Relaxed structures: P-62m TaN(10-11) on P4/nmm CuMnAs(001)

2 cells of TaN(10-11) on 4 of CuMnAs(001), with [1-210] along [110]; the film is strained by +2.9% and −0.2% in the plane and −0.5% along its normal. The learned potential PET-MAD placed the film on the substrate, for up to three pairs of terminations. DFT then relaxed up to 6 Å on each side of the interface, with the rest of the substrate held and the rest of the film rigid, and the same atoms of each slab alone.

The interface (16 As, 16 Cu, 16 Mn, 30 N and 30 Ta atoms), relaxed in r2SCAN+rVV10:
108
Lattice="3.7767 3.7767 0 -7.5535 7.5535 0 0 0 38.4" pbc="T T F"
As 0 0 7.256
As -3.777 3.777 7.256
As 0 3.777 7.256
As -3.777 7.553 7.256
Mn -1.888 1.888 7.731
Mn 1.888 1.888 7.731
Mn -5.665 5.665 7.731
Mn -1.888 5.665 7.731
Mn 0 0 9.74
Mn -3.777 3.777 9.74
Mn 0 3.777 9.74
Mn -3.777 7.553 9.74
As -1.888 1.888 10.215
As 1.888 1.888 10.215
As -5.665 5.665 10.215
As -1.888 5.665 10.215
Cu 0 1.888 11.87
Cu -1.888 3.777 11.87
Cu 1.888 3.777 11.87
Cu -3.777 5.665 11.87
Cu 0 5.665 11.87
Cu -5.665 7.553 11.87
Cu -1.888 7.553 11.87
Cu -3.777 9.442 11.87
As -0.013 7.548 13.546
As -3.781 7.555 13.542
As -0.005 3.768 13.555
As -3.776 11.327 13.555
Mn -5.663 5.667 14.002
Mn -1.905 5.658 14.009
Mn 1.874 5.658 13.979
Mn -5.663 9.437 14.045
Mn -3.788 7.532 16.033
Mn -0.001 3.747 16.08
Mn 3.743 3.762 16.058
Mn -0.018 7.547 16.059
As -1.893 1.902 16.441
As -1.921 5.623 16.503
As -1.924 9.389 16.514
As -5.651 9.432 16.564
Cu 0.053 5.665 17.992
Cu -5.676 7.491 17.998
Cu 1.914 3.776 18.141
Cu -3.756 5.626 18.147
Cu -0.101 1.889 18.165
Cu -1.978 7.513 18.178
Cu -1.87 3.716 18.288
Cu -3.795 9.318 18.301
N -0.333 5.647 19.838
N -6 7.536 19.855
Ta 0.092 3.701 20.213
Ta -5.566 5.579 20.209
Ta 3.474 4.038 20.532
Ta -2.186 5.925 20.544
N 1.982 2.669 20.663
N -3.675 4.554 20.686
Ta -2.673 2.758 20.96
Ta -4.559 8.416 20.959
N -0.619 2.086 21.492
N -2.515 7.752 21.488
N 0.712 4.603 22.085
N -4.957 6.485 22.081
Ta 1.235 2.568 22.604
Ta -4.433 4.455 22.611
N -2.555 3.424 23.015
Ta -1.079 4.876 23.02
Ta -6.747 6.761 23.019
N -4.444 9.086 23.012
Ta -1.527 1.55 23.382
Ta -3.416 7.215 23.382
N 0.507 0.997 23.95
N -1.383 6.664 23.953
N 1.819 3.478 24.492
N -3.848 5.367 24.493
Ta -3.304 3.324 25.024
Ta -5.194 8.989 25.023
N -1.448 2.306 25.425
Ta 0.026 3.753 25.423
Ta -5.639 5.641 25.423
N -3.337 7.971 25.425
Ta -0.405 0.437 25.827
Ta -2.293 6.102 25.827
N -0.248 5.535 26.365
N -5.913 7.423 26.365
N -2.729 4.248 26.908
N -4.617 9.913 26.908
Ta -2.176 2.212 27.464
Ta -4.065 7.877 27.464
N -0.32 1.173 27.857
Ta 1.157 2.604 27.861
N -2.209 6.838 27.857
Ta -0.732 8.269 27.861
Ta -1.173 4.97 28.244
Ta -6.838 6.858 28.244
N 0.868 4.422 28.759
N -4.797 6.311 28.759
N -1.652 3.116 29.375
N -3.541 8.782 29.375
Ta -0.953 1.015 29.895
Ta -2.842 6.68 29.895
Ta 0.283 7.25 30.246
Ta -5.382 9.138 30.246
N -0.998 5.696 30.348
N -6.663 7.585 30.348
Ta 0.049 3.831 30.518
Ta -5.616 5.719 30.518
N 1.881 3.348 31.113
N -3.784 5.237 31.113

The strained slab of P-62m TaN(10-11) alone (30 N and 30 Ta atoms), relaxed in r2SCAN+rVV10:
60
Lattice="3.7767 3.7767 0 -7.5535 7.5535 0 0 0 25.6" pbc="T T F"
N -0.379 5.617 7.137
N -6.045 7.505 7.137
Ta 0.083 3.78 7.685
Ta -5.582 5.669 7.685
N 1.981 2.705 7.942
N -3.684 4.593 7.942
Ta 3.521 4.018 8.007
Ta -2.144 5.907 8.007
Ta -2.683 2.752 8.305
Ta -4.572 8.417 8.305
N -0.601 2.083 8.891
N -2.489 7.748 8.891
N 0.695 4.59 9.462
N -4.971 6.478 9.462
Ta 1.239 2.547 9.973
Ta -4.426 4.435 9.973
N -2.563 3.397 10.373
Ta -1.108 4.861 10.394
N -4.451 9.062 10.373
Ta -2.996 10.526 10.394
Ta -1.528 1.543 10.761
Ta -3.416 7.208 10.761
N 0.505 0.995 11.331
N -1.383 6.66 11.331
N 1.816 3.467 11.859
N -3.849 5.355 11.859
Ta -3.305 3.315 12.396
Ta -5.193 8.98 12.396
N -1.447 2.292 12.799
Ta 0.028 3.74 12.797
N -3.335 7.957 12.799
Ta -1.86 9.405 12.797
Ta -0.403 0.424 13.201
Ta -2.292 6.089 13.201
N -0.247 5.521 13.739
N -5.912 7.41 13.739
N -2.727 4.235 14.282
N -4.615 9.9 14.282
Ta -2.175 2.199 14.838
Ta -4.063 7.864 14.838
N -0.319 1.16 15.231
Ta 1.158 2.591 15.235
N -2.207 6.825 15.231
Ta -0.73 8.256 15.235
Ta -1.171 4.956 15.618
Ta -6.837 6.845 15.618
N 0.87 4.409 16.133
N -4.795 6.297 16.133
N -1.651 3.103 16.749
N -3.539 8.768 16.749
Ta -0.952 1.002 17.269
Ta -2.84 6.667 17.269
Ta 0.285 7.237 17.62
Ta -5.38 9.125 17.62
N -0.996 5.683 17.722
N -6.661 7.571 17.722
Ta 0.051 3.818 17.892
Ta -5.614 5.706 17.892
N 1.883 3.335 18.487
N -3.783 5.224 18.487

The interface (16 As, 16 Cu, 16 Mn, 30 N and 30 Ta atoms), relaxed in r2SCAN+rVV10:
108
Lattice="3.7767 3.7767 0 -7.5535 7.5535 0 0 0 38.4" pbc="T T F"
Cu 0 1.888 7.291
Cu -1.888 3.777 7.291
Cu 1.888 3.777 7.291
Cu -3.777 5.665 7.291
Cu 0 5.665 7.291
Cu -5.665 7.553 7.291
Cu -1.888 7.553 7.291
Cu -3.777 9.442 7.291
As 0 0 8.947
As -3.777 3.777 8.947
As 0 3.777 8.947
As -3.777 7.553 8.947
Mn -1.888 1.888 9.421
Mn 1.888 1.888 9.421
Mn -5.665 5.665 9.421
Mn -1.888 5.665 9.421
Mn 0 0 11.431
Mn -3.777 3.777 11.431
Mn 0 3.777 11.431
Mn -3.777 7.553 11.431
As -1.888 1.888 11.905
As 1.888 1.888 11.905
As -5.665 5.665 11.905
As -1.888 5.665 11.905
Cu 0.006 1.873 13.549
Cu -1.906 3.785 13.538
Cu 1.881 3.757 13.54
Cu -0.022 5.665 13.536
Cu -3.79 5.679 13.559
Cu -5.671 7.548 13.579
Cu -1.913 7.561 13.57
Cu -3.778 9.432 13.578
As -0.027 3.759 15.209
As 3.757 3.768 15.247
As -0.019 7.565 15.209
As -3.807 7.546 15.264
Mn 1.827 5.662 15.534
Mn -1.891 5.671 15.643
Mn 1.866 1.888 15.685
Mn -1.904 9.415 15.755
Mn -0.044 3.71 17.779
Mn 0.032 7.496 17.751
Mn -3.82 7.602 17.841
Mn -3.7 11.25 17.774
As -1.753 1.767 18
As -1.83 5.618 18.103
As 1.808 1.945 18.17
As -1.891 9.295 18.271
N 1.409 5.763 19.807
N -4.156 7.569 19.763
Ta 1.938 3.758 20.148
Ta -3.648 5.606 20.15
Ta -0.472 6.019 20.544
Ta -6.045 7.877 20.504
N -1.882 4.57 20.718
N -3.745 10.287 20.661
Ta -0.871 2.787 20.975
Ta -2.777 8.449 20.952
N 1.194 2.145 21.448
N -0.717 7.83 21.463
N 2.51 4.669 22.054
N -3.154 6.554 22.061
Ta -2.632 4.521 22.613
Ta -4.506 10.187 22.579
N -0.75 3.478 22.996
Ta 0.721 4.94 22.988
Ta -4.943 6.832 22.988
N -2.639 9.154 22.994
Ta 0.286 1.61 23.36
Ta -1.609 7.289 23.365
N 0.424 6.724 23.938
N -5.239 8.618 23.927
N -2.041 5.433 24.476
N -3.931 11.097 24.466
Ta -1.498 3.387 25.011
Ta -3.387 9.056 25.006
N 0.358 2.369 25.406
Ta 1.833 3.816 25.403
Ta -3.832 5.705 25.403
N -1.53 8.034 25.406
Ta -0.487 6.166 25.808
Ta -6.152 8.054 25.808
N 1.558 5.598 26.345
N -4.107 7.487 26.345
N -0.922 4.311 26.889
N -2.811 9.976 26.889
Ta -0.37 2.276 27.445
Ta -2.258 7.941 27.445
Ta -2.702 4.556 27.841
N -0.402 6.901 27.837
N -6.067 8.79 27.837
Ta -4.59 10.221 27.841
Ta 0.633 5.033 28.225
Ta -5.032 6.921 28.225
N 2.675 4.486 28.739
N -2.991 6.374 28.739
N 0.154 3.18 29.356
N -1.734 8.845 29.356
Ta 0.853 1.078 29.875
Ta -1.035 6.743 29.875
Ta -1.687 3.537 30.227
Ta -3.575 9.202 30.227
N 0.809 5.76 30.328
N -4.856 7.648 30.328
Ta 1.855 3.894 30.498
Ta -3.81 5.783 30.498
N -1.978 5.3 31.094
N -3.866 10.965 31.094
